Relaxed crystal structures

TlSc4Se3 (P63/mmc), relaxed in r2SCAN:
{"group": "P6_3/mmc", "cell": {"a": 3.792, "c": 27.684}, "sites": [["Tl", "2c", "1/3", "2/3", 0.25], ["Sc", "4e", 0, 0, 0.1727], ["Sc", "4f", "1/3", "2/3", 0.0592], ["Se", "2a", 0, 0, 0], ["Se", "4f", "1/3", "2/3", 0.6167]]}

TlSc4Se3 (P63/mmc), relaxed in PBEsol:
{"group": "P6_3/mmc", "cell": {"a": 3.738, "c": 27.537}, "sites": [["Tl", "2c", "1/3", "2/3", 0.25], ["Sc", "4e", 0, 0, 0.1715], ["Sc", "4f", "1/3", "2/3", 0.0595], ["Se", "2a", 0, 0, 0], ["Se", "4f", "1/3", "2/3", 0.6164]]}

Sc6GeSe5 (Pmmm), relaxed in r2SCAN:
{"group": "Pmmm", "cell": {"a": 3.874, "b": 5.455, "c": 11.649}, "sites": [["Ge", "1a", 0, 0, 0], ["Sc", "1e", 0, 0.5, 0], ["Sc", "2s", 0.5, 0, 0.1574], ["Se", "2t", 0.5, 0.5, 0.1701], ["Sc", "2r", 0, 0.5, 0.3389], ["Se", "2q", 0, 0, 0.3327], ["Sc", "1d", 0.5, 0, 0.5], ["Se", "1h", 0.5, 0.5, 0.5]]}
